Relaxed structures from a DFT study of N on O's site in a stack of orthorhombic Hf0.5Zr0.5O2 between TiN(111) electrodes

They can include metastable forms and reference structures, such as a clean host or a free molecule. Learned potentials proposed many of the starting structures, and made any amorphous part.

A periodic cell (Hf36N61O143Ti80Zr36, net moment 0.7 μB), relaxed in r2SCAN:
356
Lattice="15.1531 0 0 0 10.5307 0 -2.4378 1.1262 24.9902" pbc="T T T"
Ti 8.669 0.148 0.013
Ti 11.689 0.091 0.007
Ti 1.016 2.75 0.032
Ti 4.011 2.849 0.01
Ti 10.085 2.768 0.026
Ti 1.013 8.028 0.029
Ti 4.029 8.114 0.003
Ti 10.148 8.09 0.004
Ti 2.581 0.176 0.075
Ti 2.574 5.437 0.067
N 10.139 6.299 1.009
N 1.03 1.023 1.139
N 10.168 1.024 1.097
N 4.07 1.084 1.114
N 7.101 1.083 1.056
N 13.174 1.059 1.093
N 2.519 3.679 1.127
N 5.567 3.726 1.073
N 8.617 3.694 1.07
N 11.646 3.671 1.07
N 14.662 3.67 1.097
N 1.032 6.29 1.134
N 4.062 6.348 1.113
N 7.094 6.346 1.07
N 13.159 6.301 1.071
N 2.524 8.945 1.132
N 8.611 8.942 1.084
N 11.657 8.92 1.097
N 14.67 8.938 1.12
N 5.574 8.988 1.099
Ti 8.613 7.195 2.243
Ti 8.611 1.927 2.277
Ti 11.655 1.931 2.28
Ti 14.663 1.924 2.322
Ti 2.541 1.95 2.32
Ti 5.571 1.951 2.265
Ti 13.159 4.538 2.278
Ti 1.033 4.557 2.323
Ti 4.066 4.581 2.307
Ti 7.106 4.557 2.263
Ti 10.133 4.586 2.251
Ti 2.535 7.211 2.318
Ti 5.572 7.226 2.264
Ti 11.652 7.194 2.27
Ti 14.661 7.18 2.315
Ti 1.017 9.831 2.32
Ti 4.077 9.84 2.314
Ti 7.1 9.828 2.281
Ti 10.133 9.836 2.312
Ti 13.162 9.798 2.298
N 5.584 0.196 3.516
N 8.618 0.172 3.525
N 11.647 0.168 3.541
N 4.051 2.816 3.533
N 7.103 2.811 3.499
N 10.134 2.805 3.522
N 13.153 2.803 3.546
N 8.627 5.442 3.498
N 11.638 5.434 3.521
N 5.582 5.46 3.502
N 4.058 8.085 3.539
N 7.106 8.081 3.514
N 10.131 8.06 3.521
N 2.528 0.177 3.553
N 14.658 0.173 3.566
N 1.011 2.808 3.563
N 2.534 5.439 3.557
N 14.658 5.433 3.555
N 1.013 8.073 3.563
N 13.148 8.062 3.552
Ti 7.1 1.053 4.715
Ti 5.567 3.666 4.721
Ti 8.627 3.683 4.737
Ti 7.098 6.318 4.696
Ti 4.049 1.044 4.766
Ti 13.122 1.026 4.803
Ti 1.02 1.061 4.818
Ti 10.123 1.06 4.774
Ti 2.529 3.685 4.798
Ti 11.642 3.673 4.777
Ti 14.656 3.696 4.798
Ti 1.029 6.325 4.813
Ti 4.04 6.313 4.779
Ti 10.114 6.328 4.771
Ti 13.128 6.293 4.791
Ti 8.618 8.939 4.756
Ti 11.626 8.937 4.8
Ti 2.542 8.965 4.794
Ti 5.594 8.96 4.766
Ti 14.655 8.964 4.795
N 5.611 1.944 5.919
N 8.618 1.912 5.947
N 7.115 4.552 5.858
N 5.572 7.219 5.919
N -0.506 1.919 6.017
N 2.547 1.919 5.982
N 11.642 1.953 5.977
N 10.122 4.533 5.964
N 1.026 4.57 5.99
N 4.062 4.566 5.966
N 13.106 4.593 6.009
N -0.508 7.183 6.004
N 2.547 7.189 5.97
N 8.609 7.181 5.957
N 11.634 7.212 5.98
N 1.006 9.824 5.992
N 7.091 9.84 5.957
N 10.114 9.806 5.961
N 4.072 9.851 5.955
N 13.105 9.851 6.016
Ti 5.686 5.437 6.935
Ti 7.137 2.838 7.035
Ti 4.086 8.135 7.041
Ti 4.134 2.816 7.06
Ti 10.142 2.76 7.128
Ti 13.175 2.859 7.096
Ti -0.524 5.411 7.132
Ti 2.551 5.444 7.13
Ti 8.54 5.412 7.102
Ti 11.555 5.491 7.086
Ti 1.04 8.047 7.143
Ti 7.104 7.994 7.075
Ti 10.141 8.044 7.141
Ti 13.171 8.113 7.091
Ti -0.541 10.677 7.136
Ti 2.549 10.692 7.108
Ti 8.596 10.677 7.065
Ti 5.518 10.783 7.06
Ti 11.552 10.76 7.098
Ti 1.046 2.822 7.169
O 5.677 9.05 8.144
O 5.654 3.671 8.162
N 6.97 6.193 8.331
O 1.15 1.088 8.42
O 4.126 1.067 8.374
O 8.661 3.602 8.443
O 1.117 6.404 8.408
O 9.892 0.985 8.498
O -0.635 3.483 8.491
O 9.948 6.235 8.467
O -0.631 8.703 8.489
O 8.652 8.839 8.482
Zr 2.742 2.167 9.563
Zr 10.468 4.472 9.604
Zr 0.725 4.693 9.575
Zr 10.468 9.752 9.611
Zr 0.634 9.938 9.613
Zr 8.128 1.851 9.725
Zr 5.563 5.037 9.722
Zr 2.865 7.272 9.654
Zr 13.18 1.829 9.808
Zr 8.207 7.054 9.758
Zr 13.192 7.107 9.83
O 4.949 7.036 9.949
Zr 5.138 9.286 10.034
O 6.729 0.564 10.625
O 6.706 3.241 10.69
O 11.812 3.252 10.724
O 11.844 8.519 10.718
O 11.779 0.607 10.788
O 11.78 5.872 10.779
O 1.498 3.287 10.933
O 6.846 8.384 10.86
O 1.518 8.51 10.88
O 1.825 0.667 10.958
O -0.739 5.65 11.038
O 1.88 5.899 11.045
O -0.756 10.912 11.033
O 9.249 0.523 11.107
O 9.275 3.126 11.108
O 9.23 5.763 11.135
O 9.343 8.425 11.18
O 3.949 2.759 11.263
O -1.001 2.901 11.42
O -0.965 8.193 11.418
O 4.437 10.639 11.495
O 3.901 8.142 11.693
O 4.709 5.209 11.762
Hf 5.565 1.802 11.96
Hf 10.65 1.865 12.042
Hf 7.821 4.458 11.991
Hf 12.98 4.466 12.044
Hf 7.89 9.763 12.024
Hf 5.571 7.039 12.08
Hf 10.659 7.125 12.067
Hf 12.971 9.73 12.054
Hf 0.563 1.833 12.179
Hf 2.896 4.397 12.158
Hf 0.583 7.07 12.178
Hf 2.76 9.731 12.21
O 6.955 0.669 13.249
O 11.977 0.652 13.307
O 6.533 3.265 13.257
O 11.601 3.294 13.283
O 7.001 5.928 13.278
O 11.995 5.911 13.308
O 6.523 8.584 13.319
O 11.603 8.555 13.286
O 1.521 3.203 13.435
O 1.451 8.486 13.448
O 1.894 5.84 13.481
O 1.818 11.123 13.481
O 9.598 1.362 13.782
O 8.929 3.991 13.789
O 9.619 6.641 13.812
O 8.931 9.265 13.79
O -0.545 1.309 13.876
O 4.584 1.384 13.87
O -1.172 4 13.868
O -0.518 6.57 13.876
O -1.204 9.271 13.886
O 3.828 3.951 14.003
O 4.628 6.67 14.028
O 3.768 9.312 14.074
Zr 7.899 2.23 14.561
Zr 12.97 2.235 14.62
Zr 5.541 4.858 14.556
Zr 10.585 4.856 14.598
Zr 7.898 7.498 14.582
Zr 12.982 7.486 14.625
Zr 5.531 10.13 14.578
Zr 10.597 10.129 14.605
Zr 2.907 2.164 14.722
Zr 0.508 4.821 14.725
Zr 2.894 7.465 14.711
Zr 0.46 10.084 14.751
O 6.551 3.473 15.846
O 6.931 0.834 15.852
O 11.951 0.86 15.894
O 11.595 3.491 15.875
O 6.947 6.092 15.865
O 11.958 6.123 15.888
O 6.544 8.739 15.877
O 11.594 8.753 15.872
O 1.832 0.853 16.005
O 1.494 3.479 16.014
O 1.851 6.125 16.003
O 1.48 8.743 16.021
O -1.162 2.803 16.411
O 8.94 2.81 16.353
O 4.549 5.387 16.417
O 9.575 5.426 16.385
O -1.161 8.07 16.414
O 8.941 8.079 16.355
O 4.529 10.691 16.403
O 9.565 10.701 16.375
O 3.881 2.777 16.473
O -0.546 5.444 16.461
O 3.87 8.047 16.485
O -0.561 10.713 16.481
Hf 5.577 1.89 17.114
Hf 10.58 1.906 17.14
Hf 7.898 4.514 17.128
Hf 5.565 7.144 17.102
Hf 10.587 7.168 17.126
Hf 7.893 9.787 17.132
Hf 2.882 4.529 17.214
Hf 12.942 4.524 17.164
Hf 2.876 9.792 17.207
Hf 12.926 9.788 17.177
Hf 0.489 1.899 17.257
Hf 0.495 7.156 17.256
O 6.569 3.235 18.411
O 11.578 3.265 18.428
O 6.904 5.874 18.433
O 11.929 5.894 18.444
O 6.551 8.499 18.433
O 11.574 8.523 18.422
O 6.9 11.142 18.438
O 1.816 5.818 18.511
O 1.82 11.089 18.508
O 11.917 11.155 18.462
O 1.502 3.191 18.582
O 1.502 8.457 18.585
O 4.524 1.361 18.815
O 4.514 6.623 18.801
O 9.539 1.39 18.879
O -1.197 3.976 18.914
O 3.882 3.959 18.937
O 8.902 3.992 18.922
O 9.544 6.64 18.862
O -1.2 9.246 18.919
O 3.879 9.234 18.934
O 8.9 9.262 18.891
O -0.559 1.348 19.001
O -0.559 6.608 18.995
Zr 7.899 2.221 19.744
Zr 12.92 2.236 19.723
Zr 5.515 4.87 19.666
Zr 10.538 4.892 19.69
Zr 7.903 7.468 19.707
Zr 12.918 7.5 19.711
Zr 5.505 10.139 19.676
Zr 10.518 10.15 19.712
Zr 2.939 2.158 19.77
Zr 0.448 4.814 19.78
Zr 2.952 7.429 19.774
Zr 0.457 10.079 19.776
O 6.475 3.546 21.014
O 11.459 3.535 21.038
O 1.766 6.209 21.042
O 11.492 8.808 21.03
O 1.761 11.477 21.033
O 4.257 5.756 21.119
O 6.812 6.155 21.094
O 11.931 6.167 21.078
O 6.466 8.788 21.078
O 4.236 11.012 21.124
O 6.78 11.428 21.087
O 11.947 11.432 21.116
O 1.442 3.586 21.24
O 1.435 8.851 21.247
O 8.969 8.21 21.336
O 9.441 10.921 21.347
O -1.229 2.961 21.415
O 9.437 5.631 21.353
O -1.213 8.216 21.406
O 8.891 2.936 21.474
O 3.899 3.074 21.451
O -0.663 5.519 21.478
O 3.891 8.329 21.45
O -0.644 10.788 21.476
Hf 7.93 9.804 22.126
Hf 0.344 1.935 22.177
Hf 5.371 1.972 22.198
Hf 7.922 4.63 22.16
Hf 2.884 4.742 22.241
Hf 0.337 7.178 22.192
Hf 5.388 7.22 22.215
Hf 12.887 9.856 22.223
Hf 2.872 9.971 22.237
Hf 10.523 2.018 22.278
Hf 12.846 4.619 22.253
Hf 10.513 7.269 22.28
O 12.147 3.033 23.613
O 4.544 5.691 23.618
O 11.008 5.66 23.602
O 1.583 5.761 23.645
O 12.165 8.311 23.604
O 1.578 11.041 23.638
O 4.657 11.076 23.642
O 6.264 3.041 23.691
O 10.855 10.978 23.664
O 0.131 3.05 23.845
O 0.138 8.33 23.846
O 7.683 11 23.764
Ti 10.705 3.948 24.91
Ti 4.661 4.021 24.933
Ti 9.24 6.511 24.91
Ti 6.124 6.58 24.937
Ti 10.758 9.218 24.927
Ti 4.608 9.283 24.936
Ti 3.136 1.302 24.981
Ti 12.244 1.295 24.969
Ti 3.151 6.604 24.959
Ti 12.259 6.571 24.957
